Relaxed structures from a DFT study of B substituting for Si at the Σ3 (112)[1-10] symmetric tilt grain boundary in fluorite CoSi2

They can include metastable forms and reference structures, such as a clean host or a free molecule. Learned potentials proposed many of the starting structures, and made any amorphous part.

A periodic cell (1 B, 66 Co and 131 Si atoms), relaxed in r2SCAN with the first 27 atoms held:
198
Lattice="11.276 0 0 0 9.2068 0 0 0 24.1439" pbc="T T T"
Si 0.94 2.665 0.966
Si 4.698 2.665 0.966
Si 8.457 2.665 0.966
Co 0.94 4.941 1.145
Co 4.698 4.941 1.145
Co 8.457 4.941 1.145
Si 0.94 7.253 1.174
Si 4.698 7.253 1.174
Si 8.457 7.253 1.174
Si 0.94 2.049 22.768
Si 4.698 2.049 22.768
Si 8.457 2.049 22.768
Si 0.94 6.707 22.861
Si 4.698 6.707 22.861
Si 8.457 6.707 22.861
Co 0.94 4.336 22.952
Co 4.698 4.336 22.952
Co 8.457 4.336 22.952
Si 2.819 5.311 23.992
Si 6.578 5.311 23.992
Si 10.336 5.311 23.992
Co 2.819 7.699 24.004
Co 6.578 7.699 24.004
Co 10.336 7.699 24.004
Si 2.819 0.884 24.141
Si 6.578 0.884 24.141
Si 10.336 0.884 24.141
Co 2.82 1.85 2
Co 6.577 1.85 2.001
Co 10.335 1.85 2
Si 2.819 8.721 2.092
Si 6.577 8.721 2.091
Si 10.335 8.722 2.092
Si 2.82 4.173 2.209
Si 6.577 4.173 2.208
Si 10.336 4.173 2.209
Si 0.939 1.127 3.19
Si 4.699 1.127 3.193
Si 8.455 1.127 3.193
Co 0.939 8.048 3.241
Co 4.697 8.048 3.243
Co 8.456 8.049 3.243
Si 0.939 5.71 3.269
Si 4.698 5.71 3.267
Si 8.457 5.71 3.267
Si 2.821 2.616 4.255
Si 6.578 2.618 4.253
Si 10.335 2.616 4.255
Co 2.819 4.93 4.349
Co 6.577 4.933 4.347
Co 10.336 4.931 4.35
Si 2.818 7.24 4.336
Si 6.576 7.243 4.339
Si 10.335 7.24 4.336
Co 0.94 1.87 5.353
Co 4.702 1.873 5.356
Co 8.453 1.874 5.356
Si 0.939 4.172 5.426
Si 4.7 4.171 5.424
Si 8.454 4.171 5.424
Si 0.939 8.773 5.411
Si 4.698 8.776 5.412
Si 8.457 8.777 5.412
Si 2.821 1.101 6.443
Si 10.333 1.101 6.444
Si 6.577 1.11 6.466
Si 2.819 5.697 6.515
Si 6.576 5.706 6.51
Si 10.333 5.698 6.516
Co 2.816 8 6.497
Co 6.577 8.012 6.5
Co 10.337 8 6.497
Si 0.938 2.626 7.536
Si 4.705 2.629 7.543
Si 8.445 2.629 7.543
Co 0.939 4.93 7.615
Co 4.705 4.935 7.604
Co 8.448 4.936 7.605
Si 0.939 7.232 7.586
Si 4.698 7.234 7.577
Si 8.454 7.234 7.578
Co 2.828 1.858 8.619
Co 10.323 1.859 8.619
Si 2.824 8.766 8.631
Si 6.575 8.78 8.639
Si 10.325 8.767 8.631
Co 6.575 1.873 8.659
Si 2.829 4.161 8.677
Si 6.576 4.169 8.708
Si 10.324 4.161 8.677
Si 0.937 1.077 9.643
Si 4.705 1.091 9.725
Si 8.446 1.092 9.725
Si 0.936 5.623 9.771
Si 4.713 5.633 9.76
Si 8.435 5.633 9.761
Co 0.935 8.006 9.791
Co 4.698 8.003 9.773
Co 8.449 8.004 9.775
Si 2.824 7.165 10.643
Si 10.323 7.165 10.644
Si 6.574 7.194 10.685
Si 2.822 2.503 10.761
Si 6.574 2.535 10.834
Si 10.329 2.504 10.761
Co 2.849 4.873 10.897
Co 6.573 4.923 10.922
Co 10.3 4.872 10.897
Si 0.937 3.893 11.786
Co 0.938 1.501 11.939
Co 4.648 1.619 12.007
Co 8.502 1.62 12.007
Si 8.586 3.935 12.049
Si 4.683 8.45 12
Si 8.466 8.449 12.001
Si 4.562 3.934 12.05
Si 0.939 8.266 12.056
Si 2.897 6.654 12.942
Si 10.25 6.654 12.944
Si 6.573 6.618 13.024
Co 6.576 4.319 13.204
Si 6.574 1.996 13.256
Si 2.753 2.165 13.268
Si 10.397 2.165 13.268
Co 2.373 4.541 13.427
Co 10.778 4.541 13.427
Co 4.692 7.436 14.037
Co 8.454 7.435 14.037
Si 0.937 0.441 14.12
Co 0.935 7.022 14.055
Si 4.671 0.56 14.154
Si 8.478 0.56 14.154
Si 4.621 5.101 14.264
Si 8.53 5.101 14.264
B 0.937 4.963 14.765
Si 2.778 8.083 15.229
Si 6.574 8.134 15.241
Si 10.371 8.082 15.23
Co 2.769 1.188 15.288
Co 6.575 1.206 15.317
Co 10.381 1.188 15.288
Si 6.575 3.539 15.331
Si 2.74 3.547 15.416
Si 10.411 3.547 15.416
Si 0.937 6.537 16.335
Si 4.698 6.629 16.294
Si 8.452 6.629 16.294
Si 4.678 1.984 16.4
Si 8.472 1.983 16.401
Co 4.68 4.301 16.387
Co 8.472 4.3 16.387
Si 0.937 1.969 16.476
Co 0.938 4.259 16.606
Co 2.817 7.345 17.402
Co 6.575 7.344 17.4
Co 10.334 7.344 17.402
Si 2.813 0.439 17.473
Si 6.576 0.445 17.475
Si 10.34 0.439 17.473
Si 6.576 5.041 17.476
Si 2.847 5.051 17.543
Si 10.305 5.05 17.544
Si 0.938 8.088 18.513
Si 4.698 8.111 18.506
Si 8.454 8.111 18.506
Co 0.938 1.17 18.615
Co 4.693 1.208 18.574
Co 8.459 1.208 18.575
Si 4.697 3.512 18.566
Si 8.454 3.512 18.566
Si 0.938 3.453 18.699
Si 2.822 6.57 19.601
Si 6.577 6.57 19.586
Si 10.332 6.569 19.601
Si 2.826 1.954 19.689
Si 6.576 1.966 19.669
Si 10.325 1.953 19.689
Co 2.83 4.256 19.698
Co 6.576 4.26 19.66
Co 10.322 4.255 19.699
Si 0.94 0.423 20.745
Si 4.702 0.438 20.718
Si 8.454 0.438 20.719
Si 4.708 5.044 20.744
Si 8.444 5.044 20.744
Co 0.94 7.326 20.686
Co 4.701 7.338 20.681
Co 8.455 7.337 20.681
Si 0.938 5.041 20.754
Si 2.822 8.102 21.718
Si 6.579 8.107 21.717
Si 10.335 8.1 21.718
Si 2.824 3.573 21.847
Si 6.577 3.576 21.826
Si 10.332 3.572 21.848
Co 2.821 1.174 21.913
Co 6.578 1.182 21.902
Co 10.335 1.173 21.913

A periodic cell (1 B, 66 Co and 131 Si atoms), relaxed in r2SCAN with the first 27 atoms held:
198
Lattice="11.276 0 0 0 9.2068 0 0 0 24.1439" pbc="T T T"
Si 0.94 2.665 0.966
Si 4.698 2.665 0.966
Si 8.457 2.665 0.966
Co 0.94 4.941 1.145
Co 4.698 4.941 1.145
Co 8.457 4.941 1.145
Si 0.94 7.253 1.174
Si 4.698 7.253 1.174
Si 8.457 7.253 1.174
Si 0.94 2.049 22.768
Si 4.698 2.049 22.768
Si 8.457 2.049 22.768
Si 0.94 6.707 22.861
Si 4.698 6.707 22.861
Si 8.457 6.707 22.861
Co 0.94 4.336 22.952
Co 4.698 4.336 22.952
Co 8.457 4.336 22.952
Si 2.819 5.311 23.992
Si 6.578 5.311 23.992
Si 10.336 5.311 23.992
Co 2.819 7.699 24.004
Co 6.578 7.699 24.004
Co 10.336 7.699 24.004
Si 2.819 0.884 24.141
Si 6.578 0.884 24.141
Si 10.336 0.884 24.141
Co 2.82 1.853 2.002
Co 6.577 1.85 2
Co 10.336 1.853 2.002
Si 2.818 8.722 2.096
Si 6.577 8.72 2.098
Si 10.336 8.722 2.096
Si 2.819 4.18 2.213
Si 6.578 4.177 2.21
Si 10.337 4.18 2.213
Si 0.939 1.135 3.194
Si 4.698 1.13 3.192
Si 8.456 1.13 3.192
Si 0.94 5.719 3.27
Si 4.697 5.715 3.27
Si 8.458 5.716 3.27
Co 0.939 8.056 3.254
Co 4.694 8.051 3.255
Co 8.459 8.051 3.255
Si 2.821 2.628 4.254
Si 6.577 2.623 4.252
Si 10.334 2.628 4.254
Co 6.578 4.938 4.35
Co 2.818 4.944 4.354
Co 10.337 4.944 4.354
Si 6.576 7.25 4.354
Si 2.815 7.257 4.368
Si 10.338 7.257 4.368
Co 0.94 1.893 5.356
Co 4.701 1.876 5.353
Co 8.455 1.876 5.353
Si 0.94 4.201 5.44
Si 4.699 4.181 5.427
Si 8.457 4.181 5.427
Si 0.94 8.788 5.428
Si 4.69 8.775 5.433
Si 8.466 8.775 5.433
Si 2.82 1.115 6.437
Si 10.335 1.115 6.437
Si 6.578 1.108 6.45
Si 2.819 5.718 6.517
Si 6.577 5.711 6.515
Si 10.334 5.718 6.517
Co 6.578 8.012 6.526
Co 2.802 8.018 6.555
Co 10.353 8.019 6.556
Si 4.706 2.649 7.533
Si 8.444 2.65 7.533
Si 0.937 2.684 7.524
Co 0.939 4.999 7.633
Co 4.698 4.954 7.609
Co 8.457 4.954 7.609
Si 4.696 7.247 7.617
Si 8.459 7.248 7.617
Si 0.939 7.287 7.702
Co 2.822 1.885 8.595
Co 6.575 1.867 8.631
Co 10.329 1.885 8.595
Si 2.817 4.177 8.675
Si 6.577 4.171 8.676
Si 10.338 4.177 8.675
Si 2.804 8.78 8.7
Si 6.575 8.767 8.668
Si 10.347 8.78 8.7
Si 0.938 1.132 9.583
Si 4.692 1.094 9.659
Si 8.46 1.094 9.659
Si 4.676 5.633 9.776
Si 8.474 5.633 9.776
Si 0.937 5.685 9.799
Co 4.679 8.013 9.84
Co 8.469 8.014 9.84
Co 0.937 8.149 10.096
Si 6.575 7.157 10.696
Si 2.817 2.489 10.774
Si 6.576 2.495 10.8
Si 10.333 2.489 10.774
Si 2.799 7.175 10.775
Si 10.351 7.176 10.775
Co 2.79 4.858 10.889
Co 6.575 4.872 10.88
Co 10.358 4.858 10.889
Co 0.938 1.334 11.832
Co 4.671 1.534 11.943
Co 8.482 1.532 11.942
Si 4.703 3.912 11.898
Si 8.448 3.911 11.899
Si 0.937 3.751 11.972
B 0.935 8.153 12.134
Si 4.704 8.335 12.067
Si 8.447 8.333 12.068
Si 2.82 6.489 13.046
Si 6.574 6.532 13.036
Si 10.327 6.49 13.047
Si 2.752 1.908 13.215
Si 6.576 1.94 13.242
Si 10.399 1.908 13.215
Co 2.831 4.213 13.212
Co 10.322 4.213 13.212
Co 6.576 4.257 13.219
Si 0.937 0.373 14.025
Co 0.936 7.324 13.973
Co 4.699 7.347 14.073
Co 8.449 7.346 14.074
Si 4.688 0.475 14.161
Si 8.462 0.475 14.161
Si 0.938 4.996 14.25
Si 4.694 5.019 14.275
Si 8.457 5.018 14.275
Si 2.798 8.046 15.232
Si 10.352 8.046 15.232
Co 2.787 1.118 15.291
Co 6.575 1.139 15.314
Co 10.363 1.118 15.291
Si 2.815 3.455 15.331
Si 6.575 3.472 15.336
Si 10.335 3.455 15.332
Si 6.575 8.065 15.263
Si 0.937 6.563 16.285
Si 4.694 6.564 16.318
Si 8.456 6.564 16.318
Si 0.937 1.932 16.401
Si 4.681 1.929 16.401
Si 8.47 1.93 16.401
Co 4.692 4.244 16.411
Co 8.459 4.244 16.411
Co 0.938 4.25 16.397
Co 2.809 7.309 17.404
Co 6.576 7.307 17.421
Co 10.342 7.31 17.404
Si 2.812 0.408 17.472
Si 6.577 0.408 17.482
Si 10.341 0.408 17.472
Si 2.812 5.007 17.482
Si 6.576 5.005 17.487
Si 10.339 5.008 17.482
Si 0.938 8.081 18.505
Si 4.691 8.077 18.503
Si 8.461 8.078 18.503
Co 0.938 1.179 18.583
Co 4.691 1.174 18.579
Co 8.461 1.174 18.579
Si 0.939 3.48 18.565
Si 4.698 3.475 18.575
Si 8.455 3.476 18.575
Si 2.817 6.544 19.589
Si 6.578 6.54 19.598
Si 10.338 6.544 19.589
Si 2.816 1.944 19.674
Si 6.576 1.94 19.669
Si 10.336 1.944 19.674
Co 2.818 4.237 19.666
Co 6.577 4.233 19.67
Co 10.336 4.237 19.667
Si 0.94 0.421 20.723
Si 4.698 0.42 20.722
Si 8.459 0.421 20.722
Si 0.939 5.025 20.732
Si 4.697 5.024 20.733
Si 8.457 5.025 20.733
Co 0.941 7.318 20.68
Co 4.698 7.317 20.68
Co 8.46 7.318 20.68
Si 2.82 8.094 21.712
Si 6.579 8.093 21.711
Si 10.338 8.094 21.712
Si 2.819 3.567 21.831
Si 6.578 3.566 21.833
Si 10.337 3.567 21.831
Co 2.82 1.169 21.908
Co 6.578 1.168 21.906
Co 10.337 1.169 21.909

A slab (1 B, 66 Co and 131 Si atoms), relaxed in r2SCAN with the first 27 atoms held:
198
Lattice="11.276 0 0 0 9.2068 0 0 0 36.63" pbc="T T F"
Si 0.942 2.056 15.955
Si 4.701 2.056 15.955
Si 8.459 2.056 15.955
Co 0.942 4.343 16.138
Co 4.701 4.343 16.138
Co 8.459 4.343 16.138
Si 0.942 6.712 16.061
Si 4.701 6.712 16.061
Si 8.459 6.712 16.061
Si 2.821 5.323 17.182
Si 6.58 5.323 17.182
Si 10.339 5.323 17.182
Co 2.821 7.716 17.198
Co 6.58 7.716 17.198
Co 10.339 7.716 17.198
Si 2.821 0.9 17.333
Si 6.58 0.9 17.333
Si 10.339 0.9 17.333
Si 0.942 2.677 18.299
Si 4.701 2.677 18.299
Si 8.459 2.677 18.299
Co 0.942 4.953 18.475
Co 4.701 4.953 18.475
Co 8.459 4.953 18.475
Si 0.942 7.269 18.515
Si 4.701 7.269 18.515
Si 8.459 7.269 18.515
Si 4.496 5.569 5.877
Co 10.288 4.224 6.451
Co 6.34 4.362 6.511
Si 6.614 6.566 6.519
Si 10.31 6.452 6.565
Si 0.858 4.999 7.381
Si 8.384 4.969 7.407
Co 4.638 7.243 7.43
Co 8.453 7.335 7.413
Si 0.906 0.37 7.548
Si 8.457 0.39 7.539
Co 0.984 7.257 7.489
Si 4.722 0.35 7.554
B 4.939 5.051 7.802
Co 2.824 1.204 8.434
Co 2.881 5.662 8.364
Co 6.565 1.239 8.47
Co 10.335 1.23 8.467
Si 2.818 3.39 8.492
Si 2.823 8.146 8.477
Si 6.559 8.135 8.484
Si 10.351 8.114 8.474
Si 6.548 3.512 8.566
Si 10.326 3.494 8.551
Si 0.946 1.974 9.587
Si 4.691 1.98 9.602
Si 8.45 1.976 9.596
Co 0.995 4.301 9.573
Co 4.649 4.317 9.579
Co 8.444 4.277 9.628
Si 0.873 6.572 9.625
Si 4.769 6.598 9.601
Si 8.464 6.564 9.566
Si 2.821 0.414 10.616
Si 6.584 0.457 10.643
Si 10.329 0.456 10.637
Co 2.823 7.265 10.596
Co 6.594 7.345 10.644
Co 10.321 7.354 10.65
Si 6.569 5.025 10.695
Si 10.345 5.027 10.664
Si 2.815 4.978 10.765
Co 0.951 1.187 11.747
Si 0.951 8.106 11.715
Si 4.691 8.104 11.714
Si 8.457 8.12 11.728
Co 4.689 1.185 11.755
Co 8.456 1.206 11.769
Si 0.944 3.491 11.758
Si 4.693 3.489 11.77
Si 8.458 3.495 11.783
Co 10.347 4.25 12.848
Si 2.821 6.545 12.808
Si 6.581 6.555 12.813
Si 10.336 6.555 12.81
Si 2.818 1.947 12.869
Si 6.569 1.951 12.864
Si 10.345 1.951 12.859
Co 2.814 4.232 12.897
Co 6.572 4.246 12.86
Si 0.942 0.438 13.906
Si 4.698 0.438 13.912
Si 8.46 0.439 13.915
Si 0.94 5.034 13.931
Si 4.696 5.033 13.93
Si 8.46 5.033 13.921
Co 0.947 7.33 13.878
Co 4.695 7.329 13.877
Co 8.459 7.33 13.89
Si 2.822 8.106 14.912
Si 6.576 8.107 14.908
Si 10.343 8.109 14.907
Si 2.821 3.567 15.042
Si 6.579 3.575 15.023
Si 10.338 3.576 15.017
Co 2.82 1.173 15.1
Co 6.58 1.178 15.097
Co 10.34 1.181 15.095
Co 2.821 1.868 19.336
Co 6.58 1.869 19.336
Co 10.339 1.869 19.337
Si 2.821 8.741 19.43
Si 6.579 8.741 19.43
Si 10.338 8.741 19.43
Si 2.821 4.192 19.541
Si 6.58 4.192 19.541
Si 10.338 4.192 19.541
Si 0.942 1.147 20.529
Si 4.7 1.147 20.528
Si 8.459 1.147 20.529
Si 0.942 5.734 20.593
Si 4.701 5.734 20.593
Si 8.459 5.734 20.593
Co 0.941 8.07 20.587
Co 4.7 8.07 20.587
Co 8.459 8.07 20.587
Si 2.822 2.645 21.592
Si 6.581 2.645 21.592
Si 10.339 2.645 21.592
Co 2.821 4.964 21.674
Co 6.579 4.964 21.675
Co 10.338 4.964 21.675
Si 2.821 7.269 21.681
Si 6.579 7.269 21.681
Si 10.338 7.269 21.681
Co 0.942 1.901 22.687
Co 4.701 1.901 22.687
Co 8.46 1.901 22.688
Si 0.941 4.194 22.744
Si 4.699 4.194 22.744
Si 8.458 4.194 22.744
Si 0.942 8.809 22.756
Si 4.701 8.809 22.756
Si 8.46 8.809 22.756
Si 2.82 1.143 23.799
Si 6.579 1.143 23.799
Si 10.337 1.143 23.799
Si 2.823 5.734 23.841
Si 6.582 5.734 23.841
Si 10.341 5.734 23.841
Co 2.821 8.044 23.846
Co 6.58 8.044 23.846
Co 10.338 8.044 23.846
Si 0.944 2.656 24.879
Si 4.702 2.656 24.878
Si 8.461 2.656 24.879
Co 0.945 4.951 24.91
Co 4.703 4.951 24.91
Co 8.462 4.951 24.91
Si 0.941 7.253 24.912
Si 4.7 7.253 24.913
Si 8.459 7.253 24.913
Co 2.823 1.887 25.982
Co 6.581 1.887 25.983
Co 10.34 1.887 25.983
Si 2.823 4.197 26.006
Si 6.582 4.197 26.006
Si 10.34 4.197 26.006
Si 2.821 8.791 26.011
Si 6.58 8.791 26.011
Si 10.338 8.79 26.011
Si 0.943 1.138 27.055
Si 4.701 1.138 27.055
Si 8.46 1.138 27.055
Si 0.946 5.714 27.058
Si 4.704 5.714 27.058
Si 8.463 5.714 27.057
Co 0.94 8.016 27.098
Co 4.699 8.016 27.098
Co 8.457 8.016 27.099
Si 2.825 2.679 28.141
Si 6.584 2.679 28.141
Si 10.342 2.679 28.141
Co 2.825 4.986 28.183
Co 6.584 4.986 28.183
Co 10.342 4.986 28.183
Si 2.819 7.228 28.188
Si 6.577 7.227 28.188
Si 10.336 7.227 28.188
Si 0.945 4.137 29.139
Si 4.704 4.137 29.139
Si 8.463 4.137 29.139
Si 0.949 8.85 29.145
Si 4.708 8.85 29.145
Si 8.466 8.85 29.145
Co 0.947 1.87 29.245
Co 4.706 1.87 29.245
Co 8.464 1.87 29.245
Si 2.827 1.105 30.135
Si 6.586 1.105 30.135
Si 10.344 1.105 30.134

A slab (66 Co and 132 Si atoms), relaxed in r2SCAN with the first 27 atoms held:
198
Lattice="11.276 0 0 0 9.2068 0 0 0 36.63" pbc="T T F"
Si 0.942 2.056 15.955
Si 4.701 2.056 15.955
Si 8.459 2.056 15.955
Co 0.942 4.343 16.138
Co 4.701 4.343 16.138
Co 8.459 4.343 16.138
Si 0.942 6.712 16.061
Si 4.701 6.712 16.061
Si 8.459 6.712 16.061
Si 2.821 5.323 17.182
Si 6.58 5.323 17.182
Si 10.339 5.323 17.182
Co 2.821 7.716 17.198
Co 6.58 7.716 17.198
Co 10.339 7.716 17.198
Si 2.821 0.9 17.333
Si 6.58 0.9 17.333
Si 10.339 0.9 17.333
Si 0.942 2.677 18.299
Si 4.701 2.677 18.299
Si 8.459 2.677 18.299
Co 0.942 4.953 18.475
Co 4.701 4.953 18.475
Co 8.459 4.953 18.475
Si 0.942 7.269 18.515
Si 4.701 7.269 18.515
Si 8.459 7.269 18.515
Si 2.822 7.064 6.246
Co 6.646 4.201 6.462
Co 10.274 4.2 6.462
Si 6.613 6.452 6.52
Si 10.306 6.452 6.521
Si 0.808 4.978 7.398
Si 4.836 4.979 7.398
Co 0.974 7.259 7.401
Co 4.67 7.259 7.4
Co 8.46 7.33 7.401
Si 0.94 0.37 7.525
Si 4.702 0.371 7.524
Si 8.459 0.399 7.515
Si 8.46 5.004 7.466
Co 2.82 5.67 8.333
Co 2.821 1.21 8.476
Co 6.57 1.225 8.456
Co 10.348 1.224 8.455
Si 2.82 3.382 8.527
Si 6.576 8.127 8.464
Si 10.342 8.126 8.464
Si 2.822 8.176 8.5
Si 6.585 3.479 8.569
Si 10.331 3.479 8.57
Si 0.94 1.971 9.605
Si 4.702 1.971 9.604
Si 8.459 1.964 9.594
Co 0.997 4.308 9.575
Co 4.645 4.308 9.574
Co 8.459 4.272 9.646
Si 0.871 6.593 9.588
Si 4.774 6.595 9.588
Si 8.46 6.565 9.565
Si 2.822 0.426 10.646
Si 6.586 0.454 10.635
Si 10.335 0.453 10.634
Co 2.822 7.271 10.584
Co 10.322 7.35 10.641
Co 6.598 7.35 10.641
Si 6.564 5.03 10.676
Si 10.354 5.03 10.675
Si 2.821 4.974 10.77
Si 0.949 8.103 11.715
Si 4.694 8.103 11.714
Si 8.46 8.119 11.728
Co 0.948 1.184 11.76
Co 4.695 1.185 11.759
Co 8.46 1.2 11.767
Si 0.947 3.488 11.762
Si 4.695 3.489 11.761
Si 8.459 3.488 11.792
Si 2.821 6.548 12.804
Si 6.581 6.556 12.809
Si 10.336 6.556 12.809
Si 2.821 1.948 12.872
Si 6.575 1.949 12.862
Si 10.344 1.949 12.862
Co 2.821 4.234 12.898
Co 6.57 4.249 12.852
Co 10.348 4.249 12.852
Si 0.942 0.437 13.913
Si 4.701 0.437 13.913
Si 8.459 0.438 13.915
Si 0.944 5.035 13.931
Si 4.698 5.036 13.93
Si 8.459 5.034 13.92
Co 0.948 7.329 13.877
Co 4.695 7.329 13.877
Co 8.459 7.33 13.89
Si 2.822 8.105 14.91
Si 6.576 8.108 14.907
Si 10.343 8.107 14.907
Si 2.821 3.567 15.043
Si 6.579 3.575 15.02
Si 10.339 3.575 15.02
Co 2.821 1.173 15.102
Co 6.58 1.18 15.097
Co 10.339 1.18 15.097
Co 2.821 1.868 19.336
Co 6.58 1.868 19.337
Co 10.338 1.868 19.337
Si 2.821 8.74 19.43
Si 6.58 8.741 19.43
Si 10.338 8.741 19.431
Si 2.821 4.191 19.541
Si 6.58 4.192 19.541
Si 10.338 4.192 19.541
Si 0.942 1.146 20.528
Si 4.7 1.146 20.528
Si 8.459 1.147 20.529
Si 0.942 5.734 20.593
Si 4.701 5.734 20.593
Si 8.459 5.733 20.593
Co 0.941 8.069 20.587
Co 4.7 8.069 20.587
Co 8.459 8.069 20.587
Si 2.822 2.644 21.592
Si 6.581 2.644 21.592
Si 10.339 2.644 21.592
Co 2.821 4.963 21.674
Co 6.579 4.963 21.675
Co 10.338 4.963 21.675
Si 2.821 7.269 21.681
Si 6.579 7.269 21.681
Si 10.338 7.269 21.681
Co 0.942 1.9 22.687
Co 4.701 1.9 22.687
Co 8.459 1.9 22.688
Si 0.941 4.193 22.744
Si 4.699 4.193 22.744
Si 8.458 4.192 22.744
Si 0.942 8.808 22.757
Si 4.701 8.808 22.756
Si 8.46 8.808 22.756
Si 2.82 1.142 23.799
Si 6.579 1.142 23.799
Si 10.337 1.142 23.799
Si 2.823 5.732 23.841
Si 6.582 5.732 23.841
Si 10.341 5.732 23.841
Co 2.821 8.043 23.846
Co 6.579 8.043 23.846
Co 10.338 8.043 23.846
Si 0.943 2.655 24.879
Si 4.702 2.655 24.879
Si 8.461 2.655 24.879
Co 0.944 4.95 24.91
Co 4.703 4.95 24.91
Co 8.461 4.95 24.91
Si 0.941 7.251 24.912
Si 4.7 7.251 24.913
Si 8.458 7.252 24.913
Co 2.822 1.886 25.982
Co 6.581 1.886 25.983
Co 10.34 1.886 25.983
Si 2.823 4.195 26.006
Si 6.581 4.195 26.006
Si 10.34 4.195 26.006
Si 2.821 8.789 26.011
Si 6.58 8.789 26.012
Si 10.338 8.789 26.012
Si 0.942 1.136 27.055
Si 4.701 1.136 27.055
Si 8.46 1.136 27.055
Si 0.945 5.713 27.058
Si 4.704 5.713 27.058
Si 8.463 5.713 27.058
Co 0.94 8.014 27.098
Co 4.698 8.014 27.098
Co 8.457 8.014 27.099
Si 2.825 2.677 28.141
Si 6.584 2.678 28.141
Si 10.342 2.678 28.141
Co 2.825 4.984 28.183
Co 6.584 4.984 28.183
Co 10.342 4.984 28.183
Si 2.818 7.226 28.188
Si 6.577 7.226 28.188
Si 10.336 7.226 28.188
Si 0.945 4.135 29.139
Si 4.704 4.135 29.139
Si 8.463 4.135 29.139
Si 0.949 8.848 29.145
Si 4.708 8.848 29.145
Si 8.466 8.848 29.145
Co 0.947 1.868 29.245
Co 4.705 1.868 29.245
Co 8.464 1.868 29.245
Si 2.827 1.103 30.135
Si 6.585 1.103 30.135
Si 10.344 1.103 30.135
